Relaxed point defects in SbBiNb2O8 (P21)

Each is one defect in a periodic cell, named by the atoms that it adds and removes. Nearby atoms may have rearranged, and its site needn't be the most stable one. Unless it was free, the lattice is the bulk crystal's, which may come from another functional.

Bi in place of one O atom (Bi9Nb16O63Sb8, charge +3), loosely relaxed in r2SCAN:
96
Lattice="-0.1047 0 11.2673 -9.913 0 -5.5935 0 -11.8076 0" pbc="T T T"
O -8.232 -4.695 -4.627
O -9.054 -6.981 -3.77
Bi -7.001 -10.625 -3.594
O -8.559 -2.306 -3.153
Bi -7.591 -5.814 -2.683
O -8.554 -9.427 -2.256
O -6.243 -7.989 -2.29
Nb -4.973 -2.886 -2.185
O -5.865 -1.077 -1.856
O -9.291 -4.817 -1.735
O -4.161 -4.653 -1.73
Bi -8.091 -0.697 -1.729
O -6.545 -10.547 -1.042
O -3.277 -6.953 -0.857
O -8.361 -7.033 -0.826
O -6.349 -3.514 -0.709
Nb -2.446 -8.821 -0.626
Nb -7.465 -8.815 -0.523
O -3.929 -2.184 -0.459
O -8.921 -2.469 -0.409
Sb -5.232 -11.785 -0.115
Sb -0.218 -0.019 -0.124
Sb -4.712 -5.902 0.092
Sb -9.716 -5.97 0.185
O -0.989 -8.226 0.44
O -6.065 -8.137 0.511
Nb -2.51 -2.941 0.503
O -8.614 -9.57 0.73
O -3.595 -9.379 0.721
Nb -7.464 -3.014 0.687
O -6.74 -1.032 0.741
O -1.584 -1.137 0.837
O -8.277 -4.795 1.017
O -3.385 -4.689 0.997
O -5.783 -10.585 1.749
O -0.714 -10.623 1.766
O -9.068 -7.026 1.917
O -4.148 -6.968 1.87
O -1.207 -3.688 2.009
O -6.134 -3.613 2.142
Nb -4.955 -8.829 2.181
Nb -0.063 -8.779 2.155
O -3.523 -2.227 2.349
O -8.531 -2.199 2.398
Bi -2.281 -11.798 2.701
Bi -7.399 -11.667 2.693
Bi -2.581 -5.867 2.867
Bi -7.539 -5.825 2.943
O -6.344 -8.058 3.289
O -1.358 -8.105 3.304
Nb -0.174 -3.083 3.421
Nb -4.893 -2.946 3.399
O -8.759 -9.463 3.507
O -3.78 -9.419 3.524
Nb -9.906 -2.877 3.488
O -5.783 -1.067 3.605
O -0.773 -1.106 3.745
O -9.18 -4.697 3.864
O -4.13 -4.687 3.914
O -6.589 -10.616 4.643
O -1.649 -10.574 4.656
O -8.278 -6.972 4.803
O -3.301 -6.941 4.809
O -1.571 -3.473 4.838
Nb -7.348 -8.771 4.914
O -6.432 -3.491 4.872
Nb -2.537 -8.802 5.085
O -4.084 -2.175 5.196
O -9.033 -2.281 5.256
Sb -5.15 -0.221 5.312
Sb -9.673 -5.865 5.733
Sb -4.691 -5.796 5.694
Sb -0.469 -11.657 5.805
O -5.997 -8.192 6.131
O -1.047 -8.16 6.092
Nb -7.483 -2.865 6.245
Nb -2.578 -2.864 6.292
O -8.473 -9.451 6.361
O -3.642 -9.418 6.424
O -6.625 -1.03 6.364
O -1.933 -0.966 6.495
O -3.409 -4.614 6.678
O -0.988 -10.56 7.472
O -4.073 -6.84 7.534
O -6.239 -3.539 7.749
O -1.236 -3.44 7.699
Nb -0.101 -8.773 7.862
Nb -4.914 -8.52 7.887
O -3.691 -2.155 8.01
Bi -2.579 -11.75 8.484
Bi -2.57 -5.634 8.667
O -1.443 -8.05 8.948
O -3.867 -9.521 9.119
O -0.921 -1.074 9.374
O -1.746 -10.627 10.321
O -1.577 -3.626 10.394

Bi in place of one O atom (Bi9Nb16O63Sb8, charge +5), loosely relaxed in r2SCAN:
96
Lattice="-0.1047 0 11.2673 -9.913 0 -5.5935 0 -11.8076 0" pbc="T T T"
O -8.262 -4.701 -4.621
O -9.074 -6.942 -3.683
Nb -9.845 -8.918 -3.541
O -8.463 -2.21 -3.271
Bi -7.3 -0.033 -2.96
Bi -7.562 -5.585 -2.788
Nb -4.939 -3.091 -2.193
Nb -9.876 -2.843 -2.214
O -6.226 -8.314 -2.031
O -5.713 -1.191 -1.969
O -8.647 -9.202 -1.943
O -4.129 -4.763 -1.751
O -9.199 -4.678 -1.718
O -6.522 -10.93 -0.983
O -3.353 -7.045 -0.799
O -6.422 -3.61 -0.841
Bi -9.588 -7.542 -0.681
Nb -2.517 -8.881 -0.523
O -8.85 -2.19 -0.459
Nb -7.033 -9.227 -0.364
O -4.045 -2.308 -0.422
Sb -5.014 -0.378 -0.227
Sb -0.227 -0.066 -0.127
Sb -4.724 -5.91 0.166
O -8.674 -9.206 0.617
O -1.082 -8.198 0.594
O -6.106 -7.846 0.569
Nb -2.454 -2.972 0.561
Nb -7.435 -2.89 0.565
O -3.694 -9.439 0.767
O -1.684 -1.09 0.786
O -6.477 -1.141 0.89
O -3.266 -4.747 0.994
O -8.442 -4.557 1.052
O -6.203 -10.201 1.496
O -0.736 -10.655 1.863
O -4.143 -6.961 1.913
O -9.234 -7 1.963
O -6.133 -3.654 2.036
O -1.183 -3.513 2.08
Nb -5.092 -8.714 2.226
O -3.597 -2.173 2.3
O -8.507 -2.154 2.384
Bi -2.431 -11.801 2.673
Bi -7.37 -11.722 2.69
Bi -7.688 -5.865 2.906
Bi -2.598 -5.799 2.917
Nb -4.986 -2.926 3.324
O -6.365 -8.005 3.439
O -3.898 -9.528 3.476
O -1.228 -8.102 3.465
Nb -9.855 -2.86 3.492
O -8.749 -9.502 3.558
O -0.898 -1.097 3.744
O -5.793 -1.026 3.696
O -9.184 -4.661 3.947
O -4.158 -4.648 3.876
O -6.617 -10.574 4.615
O -1.765 -10.649 4.64
O -8.374 -7.009 4.841
O -3.401 -7.031 4.756
O -6.445 -3.497 4.795
Nb -2.711 -8.928 5.001
O -1.317 -3.477 5.009
Nb -7.423 -8.786 5.075
O -4.014 -2.251 5.138
O -8.999 -2.26 5.233
Sb -5.268 -11.776 5.488
Sb -0.369 -11.778 5.53
Sb -9.755 -5.935 5.804
Sb -4.683 -5.88 5.771
Sb -0.402 -4.869 6.104
O -6.102 -8.154 6.241
O -1.241 -8.223 6.157
Nb -7.475 -2.91 6.175
Nb -2.736 -2.777 6.321
O -3.697 -9.52 6.403
O -6.646 -1.106 6.447
O -8.568 -9.482 6.455
O -1.746 -1.055 6.487
O -3.243 -4.737 6.59
O -5.831 -10.62 7.423
O -0.837 -10.57 7.412
O -4.188 -7.022 7.559
O -1.032 -3.659 7.592
O -6.229 -3.698 7.7
Nb -5.08 -8.857 7.921
Nb -0.086 -8.781 7.972
O -3.599 -2.309 8.013
Bi -2.419 -11.623 8.396
Bi -2.626 -5.99 8.644
O -3.75 -9.542 9.126
O -1.455 -8.086 9.056
O -0.84 -1.049 9.359
O -1.697 -10.624 10.335
O -1.569 -3.472 10.373

Bi in place of one O atom (Bi9Nb16O63Sb8, charge -1), loosely relaxed in r2SCAN:
96
Lattice="-0.1047 0 11.2673 -9.913 0 -5.5935 0 -11.8076 0" pbc="T T T"
O -8.37 -4.677 -4.641
O -9.008 -7.011 -3.744
O -6.26 -3.633 -3.475
Nb -9.895 -8.802 -3.364
O -8.57 -2.091 -3.335
Bi -7.071 -5.993 -3.246
Bi -7.346 -11.77 -3.019
O -6.277 -8.219 -2.373
Nb -9.875 -2.979 -2.209
Nb -5.001 -2.98 -2.191
O -3.737 -9.542 -2.067
O -9.239 -4.652 -2.002
O -8.739 -9.308 -1.926
O -5.864 -1.111 -1.92
O -4.305 -4.764 -1.779
O -6.575 -10.719 -1.032
O -3.276 -7.073 -0.784
O -6.453 -3.356 -0.653
Nb -7.356 -9.01 -0.475
Nb -2.415 -8.909 -0.542
O -3.98 -2.276 -0.49
Bi -7.799 -6.144 -0.446
O -9.062 -2.25 -0.423
Sb -5.248 -0.187 -0.157
Sb -4.623 -6.016 0.217
O -0.908 -8.258 0.41
O -5.816 -8.237 0.409
Nb -2.483 -2.936 0.548
Nb -7.636 -2.922 0.696
O -6.734 -1.081 0.844
O -1.666 -1.061 0.78
O -3.427 -9.513 0.876
O -8.456 -9.376 0.95
O -3.247 -4.762 0.959
O -8.959 -4.276 1.639
O -5.738 -10.626 1.781
O -0.671 -10.609 1.815
O -4.061 -7.011 1.953
O -1.343 -3.476 2.127
Nb -5.016 -8.862 2.236
O -9.26 -6.929 2.163
O -6.319 -3.609 2.153
O -3.751 -2.164 2.249
O -8.604 -1.933 2.384
Bi -2.361 -11.653 2.621
Bi -7.438 -11.693 2.689
Bi -2.519 -5.774 2.934
Bi -7.608 -5.792 3.007
O -6.409 -8.103 3.261
O -1.393 -8.083 3.251
Nb -9.906 -3.034 3.31
Nb -5.013 -2.93 3.388
O -3.819 -9.409 3.608
O -8.865 -9.433 3.672
O -5.949 -1.098 3.725
O -0.971 -1.064 3.732
O -4.187 -4.676 3.793
O -9.261 -4.752 4.051
O -6.661 -10.625 4.641
O -1.615 -10.573 4.596
O -3.215 -6.938 4.834
O -8.27 -6.969 4.912
O -6.474 -3.573 4.898
O -1.525 -3.565 4.91
Nb -2.443 -8.839 5.048
Nb -7.46 -8.849 5.105
O -9.021 -2.269 5.117
O -4.094 -2.248 5.135
Sb -5.291 -0.065 5.441
Sb -0.346 -0.138 5.425
Sb -4.741 -6.007 5.721
Sb -9.775 -5.962 5.803
O -5.917 -8.223 6.04
O -1.002 -8.071 6.113
Nb -7.613 -2.933 6.203
Nb -2.673 -2.94 6.206
Sb -0.389 -5.871 6.345
O -3.482 -9.477 6.428
O -6.696 -1.101 6.439
O -1.803 -1.076 6.425
O -8.426 -9.46 6.546
O -3.54 -4.689 6.664
O -5.747 -10.682 7.366
O -0.891 -10.592 7.427
O -4.169 -7.024 7.505
Nb -4.998 -8.927 7.842
O -1.475 -3.461 7.823
Nb -0.138 -8.88 7.909
O -3.824 -2.17 7.938
Bi -2.488 -11.787 8.324
Bi -2.698 -5.852 8.589
O -1.536 -8.103 8.913
O -0.926 -1.123 9.305
O -1.704 -10.679 10.248
O -1.479 -3.485 10.47
Sb -0.326 -0.138 11.018

Bi in place of one O atom (Bi9Nb16O63Sb8, charge -3), loosely relaxed in r2SCAN:
96
Lattice="-0.1047 0 11.2673 -9.913 0 -5.5935 0 -11.8076 0" pbc="T T T"
Sb -9.699 -5.957 -5.457
O -8.314 -9.456 -4.656
O -9.088 -6.976 -3.651
O -6.307 -3.574 -3.432
O -8.653 -2.037 -3.443
Bi -7.364 -11.783 -3.021
Bi -7.294 -5.846 -2.937
O -6.342 -8.196 -2.313
O -9.019 -4.541 -2.277
Nb -4.959 -2.992 -2.15
Nb -9.856 -2.913 -2.227
O -3.808 -9.522 -2.002
O -8.811 -9.283 -1.893
O -5.877 -1.111 -1.925
O -4.24 -4.753 -1.847
O -6.66 -10.752 -1.029
O -3.213 -7.039 -0.759
O -6.359 -3.422 -0.599
Nb -7.395 -9.02 -0.462
Nb -2.421 -8.866 -0.55
O -8.933 -2.312 -0.495
O -3.933 -2.223 -0.519
Sb -5.225 -0.119 -0.193
Bi -7.981 -6.172 -0.115
Sb -4.625 -5.984 0.14
O -5.834 -8.327 0.374
O -0.867 -8.26 0.383
Nb -2.475 -2.963 0.556
Nb -7.558 -2.861 0.727
O -6.648 -1.054 0.849
O -1.629 -1.064 0.778
O -3.379 -9.475 0.897
O -3.345 -4.686 0.883
O -8.468 -9.46 0.977
O -5.693 -10.618 1.7
O -0.661 -10.625 1.802
O -8.728 -4.093 1.832
O -4.191 -7.018 1.915
O -6.169 -3.549 2.139
Nb -5.009 -8.813 2.231
Nb -0.03 -8.811 2.231
O -1.36 -3.52 2.172
O -9.202 -7.102 2.326
O -3.653 -2.088 2.264
O -8.639 -1.764 2.3
Bi -2.361 -11.718 2.603
Bi -7.375 -11.644 2.683
Bi -2.395 -5.854 3.042
Bi -7.652 -5.777 2.972
O -1.51 -8.167 3.218
O -6.435 -8.195 3.29
Nb -9.835 -3.012 3.289
Nb -4.897 -2.95 3.393
O -3.885 -9.586 3.606
O -5.876 -1.063 3.719
O -0.93 -1.053 3.743
O -8.934 -9.518 3.758
O -4.066 -4.639 3.808
O -9.365 -4.832 4.018
O -1.657 -10.619 4.62
O -6.659 -10.619 4.696
O -3.482 -7.111 4.771
O -6.366 -3.509 4.892
Nb -2.605 -8.949 5.039
O -8.315 -7.02 4.976
O -1.41 -3.544 4.971
O -8.927 -2.294 5.028
Nb -7.492 -8.85 5.139
O -4.001 -2.184 5.135
Sb -5.27 -0.076 5.432
Sb -0.349 -0.057 5.504
Sb -0.898 -6.019 5.702
Sb -4.83 -6.07 5.813
O -1.105 -8.113 6.029
O -5.942 -8.167 6.085
Nb -7.55 -2.951 6.191
Nb -2.642 -2.942 6.235
O -6.677 -1.088 6.437
O -1.77 -1.085 6.447
O -3.535 -9.549 6.496
O -8.406 -4.692 6.479
O -3.516 -4.705 6.615
O -0.876 -10.622 7.349
O -5.796 -10.632 7.427
O -4.151 -7.029 7.52
O -1.434 -3.471 7.837
Nb -5.065 -8.9 7.907
Nb -0.079 -8.823 7.942
O -3.807 -2.196 7.918
Bi -2.456 -11.751 8.316
Bi -2.506 -5.854 8.435
O -1.61 -8.136 8.853
O -0.915 -1.109 9.302
O -1.702 -10.661 10.234
O -1.43 -3.447 10.491
Sb -0.324 -0.115 11.004

Bi in place of one O atom (Bi9Nb16O63Sb8, charge +2, atomic moments summing to 0.9 μB), loosely relaxed in r2SCAN:
96
Lattice="-0.1047 0 11.2673 -9.913 0 -5.5935 0 -11.8076 0" pbc="T T T"
O -8.233 -4.7 -4.622
O -9.041 -6.982 -3.76
Bi -7.007 -10.611 -3.649
O -8.554 -2.289 -3.155
Bi -7.58 -5.82 -2.668
O -8.565 -9.42 -2.234
O -6.229 -7.958 -2.231
Nb -4.981 -2.885 -2.186
O -5.878 -1.08 -1.858
Bi -8.1 -0.649 -1.755
O -9.286 -4.81 -1.733
O -4.168 -4.656 -1.727
O -6.531 -10.54 -1.034
O -8.356 -7.024 -0.818
O -3.274 -6.945 -0.847
O -6.368 -3.521 -0.721
Nb -2.455 -8.824 -0.639
Nb -7.459 -8.819 -0.527
O -3.941 -2.19 -0.459
O -8.927 -2.453 -0.409
Sb -5.247 -11.788 -0.108
Sb -0.21 -0.015 -0.119
Sb -4.711 -5.891 0.096
Sb -9.715 -5.979 0.192
O -0.966 -8.226 0.426
Nb -2.514 -2.934 0.502
O -6.084 -8.131 0.551
O -8.617 -9.568 0.726
O -3.568 -9.382 0.749
Nb -7.471 -3.003 0.68
O -6.737 -1.039 0.748
O -1.595 -1.123 0.834
O -8.282 -4.787 1.022
O -3.376 -4.685 0.998
O -5.777 -10.601 1.756
O -0.713 -10.637 1.767
O -9.06 -7.019 1.921
O -4.139 -6.962 1.871
O -1.198 -3.671 2.005
Nb -0.049 -8.786 2.136
O -6.13 -3.614 2.127
Nb -4.942 -8.835 2.165
O -3.524 -2.226 2.349
O -8.533 -2.216 2.4
Bi -2.28 -11.796 2.712
Bi -7.411 -11.67 2.69
Bi -2.575 -5.878 2.876
Bi -7.544 -5.817 2.953
O -6.313 -8.052 3.318
O -1.354 -8.106 3.287
Nb -0.17 -3.078 3.427
Nb -4.899 -2.949 3.393
O -8.764 -9.469 3.492
Nb -9.918 -2.878 3.49
O -3.784 -9.425 3.552
O -5.797 -1.082 3.599
O -0.777 -1.111 3.734
O -9.195 -4.701 3.864
O -4.135 -4.692 3.911
O -6.602 -10.644 4.612
O -1.618 -10.574 4.658
O -8.283 -6.974 4.808
O -3.294 -6.941 4.812
O -1.576 -3.47 4.832
Nb -7.343 -8.78 4.896
O -6.44 -3.514 4.855
Nb -2.534 -8.82 5.076
O -4.09 -2.172 5.186
O -9.035 -2.286 5.257
Sb -5.148 -0.225 5.304
Sb -9.677 -5.883 5.745
Sb -4.698 -5.817 5.702
Sb -0.45 -11.663 5.815
O -1.037 -8.138 6.087
O -6.006 -8.222 6.159
Nb -7.482 -2.876 6.229
Nb -2.586 -2.863 6.293
O -6.62 -1.059 6.342
O -8.489 -9.472 6.37
O -3.61 -9.41 6.444
O -1.944 -0.953 6.489
O -3.417 -4.61 6.662
O -0.997 -10.562 7.466
O -4.094 -6.82 7.529
O -6.243 -3.546 7.746
O -1.235 -3.427 7.688
Nb -0.101 -8.765 7.846
Nb -4.948 -8.532 7.883
O -3.703 -2.158 8.004
Bi -2.59 -11.736 8.496
Bi -2.585 -5.664 8.66
O -1.432 -8.027 8.947
O -3.814 -9.51 9.133
O -0.92 -1.065 9.371
O -1.727 -10.626 10.32
O -1.574 -3.607 10.398

Bi in place of one O atom (Bi9Nb16O63Sb8, charge +4, atomic moments summing to 0.8 μB), loosely relaxed in r2SCAN:
96
Lattice="-0.1047 0 11.2673 -9.913 0 -5.5935 0 -11.8076 0" pbc="T T T"
O -8.234 -4.709 -4.621
O -9.076 -6.985 -3.761
Bi -7.078 -10.466 -3.544
O -8.56 -2.314 -3.174
Bi -7.588 -5.819 -2.698
O -6.267 -8.104 -2.34
O -8.606 -9.475 -2.25
Nb -4.953 -2.884 -2.198
O -5.86 -1.092 -1.848
O -9.263 -4.802 -1.733
O -4.134 -4.635 -1.72
Bi -8.058 -0.778 -1.713
O -6.552 -10.551 -1.026
O -3.271 -6.95 -0.859
O -8.358 -7.047 -0.845
O -6.325 -3.525 -0.699
Nb -2.465 -8.82 -0.641
Nb -7.46 -8.817 -0.511
O -8.87 -2.405 -0.452
O -3.921 -2.177 -0.466
Sb -5.223 -11.773 -0.108
Sb -0.229 -0.018 -0.117
Sb -4.704 -5.895 0.09
Sb -9.71 -5.973 0.162
O -1.013 -8.211 0.44
O -6.081 -8.128 0.532
Nb -2.507 -2.942 0.489
O -8.607 -9.578 0.737
O -3.61 -9.383 0.712
Nb -7.428 -3.035 0.697
O -6.747 -1.02 0.721
O -1.589 -1.146 0.839
O -8.289 -4.777 1.001
O -3.387 -4.684 1.006
O -5.781 -10.587 1.763
O -0.753 -10.616 1.753
O -9.064 -7.024 1.907
O -4.147 -6.97 1.871
O -1.198 -3.7 1.995
Nb -0.113 -8.768 2.137
Nb -4.942 -8.833 2.181
O -6.137 -3.587 2.154
O -8.542 -2.196 2.376
O -3.522 -2.237 2.35
Bi -7.415 -11.68 2.679
Bi -2.296 -0.003 2.705
Bi -2.581 -5.864 2.865
Bi -7.547 -5.831 2.945
O -6.326 -8.062 3.324
O -1.388 -8.09 3.306
Nb -0.185 -3.086 3.408
Nb -4.887 -2.919 3.416
O -8.76 -9.464 3.507
O -3.782 -9.42 3.532
Nb -9.892 -2.873 3.489
O -5.801 -1.069 3.629
O -0.768 -1.108 3.734
O -9.183 -4.704 3.854
O -4.131 -4.677 3.924
O -6.642 -10.644 4.656
O -1.663 -10.572 4.651
O -8.254 -6.969 4.816
O -3.303 -6.933 4.827
O -1.545 -3.478 4.841
Nb -7.373 -8.794 4.871
O -6.403 -3.51 4.902
Nb -2.533 -8.788 5.073
O -9.032 -2.308 5.245
O -4.067 -2.15 5.194
Sb -5.204 -0.228 5.354
Sb -9.672 -5.872 5.731
Sb -4.684 -5.738 5.668
Sb -0.442 -11.636 5.764
O -1.032 -8.163 6.079
O -6.019 -8.37 6.198
Nb -7.484 -2.876 6.253
Nb -2.556 -2.845 6.292
O -8.529 -9.437 6.356
O -3.619 -9.403 6.444
O -6.675 -1.043 6.404
O -1.871 -0.973 6.49
O -3.401 -4.599 6.672
O -0.957 -10.566 7.451
O -4.072 -6.786 7.591
O -1.252 -3.451 7.71
Nb -0.107 -8.767 7.845
O -6.242 -3.558 7.766
Nb -4.835 -8.462 7.863
O -3.689 -2.138 7.988
Bi -2.554 -11.741 8.466
Bi -2.519 -5.569 8.691
O -1.441 -8.06 8.94
O -3.868 -9.528 9.114
O -0.92 -1.078 9.381
O -1.74 -10.621 10.311
O -1.588 -3.656 10.379

Bi in place of one O atom (Bi9Nb16O63Sb8, charge +6, atomic moments summing to 0.8 μB), loosely relaxed in r2SCAN:
96
Lattice="-0.1047 0 11.2673 -9.913 0 -5.5935 0 -11.8076 0" pbc="T T T"
O -8.264 -4.702 -4.611
O -9.07 -6.947 -3.681
Nb -9.832 -8.922 -3.543
O -8.491 -2.204 -3.278
Bi -7.323 -0.03 -2.977
Bi -7.572 -5.586 -2.777
Nb -4.96 -3.099 -2.163
Nb -9.889 -2.844 -2.214
O -6.203 -8.273 -2.053
O -8.609 -9.19 -1.948
O -5.78 -1.245 -1.939
O -4.248 -4.878 -1.664
O -9.226 -4.681 -1.713
O -6.507 -10.892 -1.017
O -3.326 -7.073 -0.802
O -6.418 -3.695 -0.777
Bi -9.583 -7.529 -0.685
Nb -2.474 -8.927 -0.53
O -8.848 -2.215 -0.468
Nb -7 -9.185 -0.416
O -4.056 -2.308 -0.413
Sb -5.027 -0.38 -0.239
Sb -4.637 -5.979 0.153
O -6.049 -7.687 0.506
O -8.627 -9.152 0.598
O -1.056 -8.21 0.581
Nb -7.438 -2.893 0.579
Nb -2.45 -2.948 0.566
O -3.681 -9.411 0.762
O -1.674 -1.094 0.782
O -6.487 -1.119 0.884
O -3.322 -4.739 0.995
O -8.453 -4.546 1.073
O -6.208 -10.098 1.437
O -0.715 -10.664 1.87
O -4.135 -6.927 1.914
O -9.241 -6.988 1.966
O -6.137 -3.654 2.049
O -1.212 -3.535 2.083
Nb -5.077 -8.691 2.229
O -3.601 -2.165 2.308
O -8.503 -2.131 2.394
Bi -2.424 -11.792 2.675
Bi -7.375 -11.709 2.673
Bi -7.687 -5.862 2.917
Bi -2.589 -5.761 2.946
Nb -4.993 -2.916 3.331
O -6.363 -7.986 3.422
O -8.747 -9.497 3.545
O -3.905 -9.515 3.468
O -1.217 -8.115 3.461
Nb -9.855 -2.869 3.483
O -5.811 -1.026 3.692
O -0.913 -1.107 3.753
O -4.155 -4.636 3.895
O -9.189 -4.657 3.958
O -1.769 -10.652 4.638
O -6.617 -10.568 4.593
O -3.389 -7.024 4.745
O -8.375 -7.009 4.842
O -6.449 -3.501 4.806
Nb -2.699 -8.926 4.998
O -1.347 -3.487 5.011
Nb -7.422 -8.784 5.072
O -9.014 -2.265 5.24
O -4.038 -2.245 5.165
Sb -5.278 -11.777 5.48
Sb -0.379 -11.786 5.537
Sb -9.757 -5.94 5.811
Sb -4.689 -5.892 5.765
Sb -0.4 -4.872 6.102
O -6.086 -8.166 6.224
O -1.233 -8.227 6.151
Nb -7.487 -2.914 6.176
Nb -2.748 -2.794 6.321
O -3.69 -9.528 6.393
O -6.664 -1.102 6.446
O -8.552 -9.49 6.453
O -1.763 -1.065 6.497
O -3.262 -4.747 6.609
O -5.828 -10.631 7.426
O -0.829 -10.571 7.405
O -4.168 -7.042 7.542
O -1.033 -3.659 7.589
O -6.245 -3.68 7.733
Nb -5.059 -8.874 7.904
Nb -0.082 -8.768 7.963
O -3.598 -2.389 8.062
Bi -2.403 -11.637 8.392
Bi -2.638 -5.994 8.635
O -1.459 -8.074 9.045
O -3.74 -9.55 9.125
O -0.828 -1.054 9.361
O -1.672 -10.645 10.337
O -1.593 -3.469 10.37
Sb -0.299 -0.093 11.139

Bi in place of one O atom (Bi9Nb16O63Sb8, charge -2, atomic moments summing to 0.8 μB), loosely relaxed in r2SCAN:
96
Lattice="-0.1047 0 11.2673 -9.913 0 -5.5935 0 -11.8076 0" pbc="T T T"
Sb -9.724 -5.954 -5.447
O -8.356 -9.457 -4.7
O -9.104 -6.973 -3.663
O -6.285 -3.598 -3.443
O -8.62 -2.071 -3.394
Bi -7.287 -5.905 -3.004
Bi -7.347 -0.001 -3.009
O -6.319 -8.206 -2.324
Nb -4.965 -3.004 -2.153
Nb -9.83 -2.944 -2.201
O -3.743 -9.502 -2.069
O -8.797 -9.28 -1.954
O -8.915 -4.566 -2.03
O -5.874 -1.122 -1.89
O -4.238 -4.746 -1.827
O -6.608 -10.737 -1.008
O -3.24 -7.036 -0.785
Nb -7.388 -9.037 -0.551
Nb -2.436 -8.849 -0.582
O -6.417 -3.461 -0.6
O -3.964 -2.249 -0.473
O -8.953 -2.258 -0.447
Sb -5.192 -0.138 -0.167
Bi -8.096 -6.132 -0.099
Sb -4.639 -5.965 0.132
O -5.964 -8.198 0.416
O -0.887 -8.241 0.383
Nb -2.474 -2.971 0.562
O -3.44 -9.431 0.831
Nb -7.563 -2.842 0.75
O -1.632 -1.078 0.789
O -8.506 -9.467 0.867
O -3.324 -4.7 0.902
O -6.623 -1.056 0.864
O -5.71 -10.583 1.676
O -0.691 -10.637 1.798
O -4.191 -7.011 1.899
O -8.709 -4.079 1.855
O -6.151 -3.53 2.14
Nb -5.032 -8.793 2.213
Nb -0.064 -8.827 2.189
O -9.045 -7.118 2.173
O -1.27 -3.567 2.163
Nb -9.962 -8.808 2.294
O -3.597 -2.131 2.309
O -8.636 -1.741 2.334
Bi -2.363 -11.763 2.627
Bi -7.371 -11.641 2.688
Bi -2.429 -5.877 3.01
Bi -7.661 -5.763 3.065
O -1.517 -8.178 3.206
O -6.419 -8.171 3.318
Nb -9.834 -2.998 3.298
Nb -4.894 -2.954 3.408
O -3.882 -9.585 3.561
O -8.893 -9.501 3.695
O -5.864 -1.066 3.722
O -0.907 -1.092 3.748
O -4.09 -4.666 3.834
O -9.365 -4.826 4.046
O -1.657 -10.641 4.608
O -6.657 -10.624 4.701
O -3.504 -7.134 4.752
O -6.396 -3.542 4.885
Nb -2.607 -8.966 5.005
O -8.335 -7.011 4.968
O -1.409 -3.55 4.988
Nb -7.496 -8.856 5.12
O -8.943 -2.305 5.068
O -4.022 -2.189 5.158
Sb -5.269 -0.08 5.444
Sb -0.328 -0.069 5.498
Sb -0.977 -6.03 5.698
Sb -4.814 -6.047 5.796
O -1.121 -8.12 6.012
O -5.971 -8.173 6.095
Nb -7.555 -2.959 6.198
Nb -2.642 -2.922 6.252
O -3.561 -9.564 6.452
O -6.681 -1.102 6.452
O -1.761 -1.073 6.451
O -8.436 -4.698 6.559
O -3.527 -4.683 6.618
O -5.794 -10.644 7.435
O -0.863 -10.589 7.357
O -4.139 -7.025 7.504
O -1.432 -3.462 7.84
Nb -5.051 -8.897 7.861
O -3.805 -2.189 7.946
Bi -2.443 -11.729 8.319
Bi -2.5 -5.84 8.441
O -1.51 -8.064 8.86
O -0.918 -1.1 9.314
O -1.698 -10.649 10.242
O -1.446 -3.445 10.486
Sb -0.334 -0.108 11.017

Bi in place of one O atom (Bi9Nb16O63Sb8, charge -4, atomic moments summing to 0.9 μB), loosely relaxed in r2SCAN:
96
Lattice="-0.1047 0 11.2673 -9.913 0 -5.5935 0 -11.8076 0" pbc="T T T"
Sb -9.705 -5.95 -5.435
O -8.325 -9.462 -4.676
O -9.081 -6.973 -3.646
O -6.303 -3.564 -3.426
O -8.655 -2.041 -3.436
Bi -7.346 -11.767 -2.983
Bi -7.29 -5.85 -2.92
O -6.33 -8.173 -2.321
O -9.017 -4.547 -2.268
Nb -9.858 -2.918 -2.225
Nb -4.951 -2.99 -2.136
O -3.809 -9.529 -2.008
O -8.828 -9.265 -1.931
O -4.238 -4.751 -1.86
O -5.859 -1.094 -1.92
O -6.647 -10.726 -1.015
O -3.215 -7.048 -0.763
Nb -2.421 -8.871 -0.557
O -6.332 -3.397 -0.596
Nb -7.45 -8.954 -0.502
O -8.932 -2.336 -0.485
O -3.899 -2.235 -0.532
Sb -5.241 -0.07 -0.166
Bi -7.963 -6.119 -0.072
Sb -4.616 -6.013 0.155
O -5.768 -8.314 0.391
O -0.861 -8.248 0.351
Nb -2.473 -2.972 0.554
Nb -7.557 -2.876 0.736
O -6.663 -1.055 0.847
O -1.627 -1.079 0.786
O -3.356 -9.493 0.9
O -3.333 -4.698 0.881
O -8.508 -9.434 0.952
O -5.696 -10.642 1.704
O -0.675 -10.659 1.761
O -4.156 -7.007 1.933
O -8.728 -4.091 1.881
O -6.17 -3.551 2.147
Nb -5.043 -8.799 2.169
Nb -0.037 -8.812 2.199
O -1.354 -3.527 2.178
O -9.217 -7.093 2.349
O -3.653 -2.108 2.263
O -8.644 -1.765 2.294
Bi -2.359 -11.718 2.601
Bi -7.388 -11.656 2.677
Bi -2.394 -5.862 3.039
Bi -7.659 -5.782 3.016
O -1.526 -8.179 3.204
O -6.452 -8.195 3.285
Nb -9.839 -3.011 3.307
Nb -4.894 -2.953 3.401
O -3.884 -9.584 3.589
O -8.936 -9.518 3.745
O -5.885 -1.07 3.72
O -0.919 -1.056 3.748
O -4.069 -4.646 3.813
O -9.381 -4.841 4.039
O -1.649 -10.626 4.619
O -6.664 -10.624 4.69
O -3.485 -7.103 4.769
O -6.357 -3.514 4.906
Nb -2.633 -8.96 4.996
O -8.327 -7.019 4.987
O -1.416 -3.537 4.969
O -8.913 -2.301 5.028
Nb -7.493 -8.851 5.123
O -4.001 -2.182 5.135
Sb -5.281 -0.076 5.431
Sb -0.348 -0.057 5.511
Sb -0.888 -6.047 5.704
Sb -4.827 -6.063 5.809
O -1.11 -8.12 6.013
O -5.949 -8.166 6.08
Nb -7.541 -2.948 6.206
Nb -2.641 -2.943 6.241
O -6.679 -1.083 6.445
O -1.766 -1.089 6.449
O -3.542 -9.543 6.484
O -8.399 -4.691 6.486
O -3.516 -4.705 6.609
O -5.805 -10.622 7.424
O -0.878 -10.636 7.351
O -4.149 -7.025 7.513
O -1.437 -3.478 7.843
Nb -5.057 -8.893 7.896
Nb -0.079 -8.826 7.92
O -3.802 -2.189 7.915
Bi -2.459 -11.766 8.325
Bi -2.489 -5.863 8.427
O -1.625 -8.146 8.831
O -0.916 -1.114 9.31
O -1.704 -10.67 10.229
O -1.415 -3.454 10.498
Sb -0.331 -0.103 11.028
